Relaxed crystal structures

MgTe (R3m), relaxed in r2SCAN+rVV10:
{"group": "R3m", "cell": {"a": 12.264, "c": 3.978}, "sites": [["Mg", "9b", 0.9026, 0.0974, 0.48], ["Te", "9b", 0.1077, 0.8923, -0.0082]]}
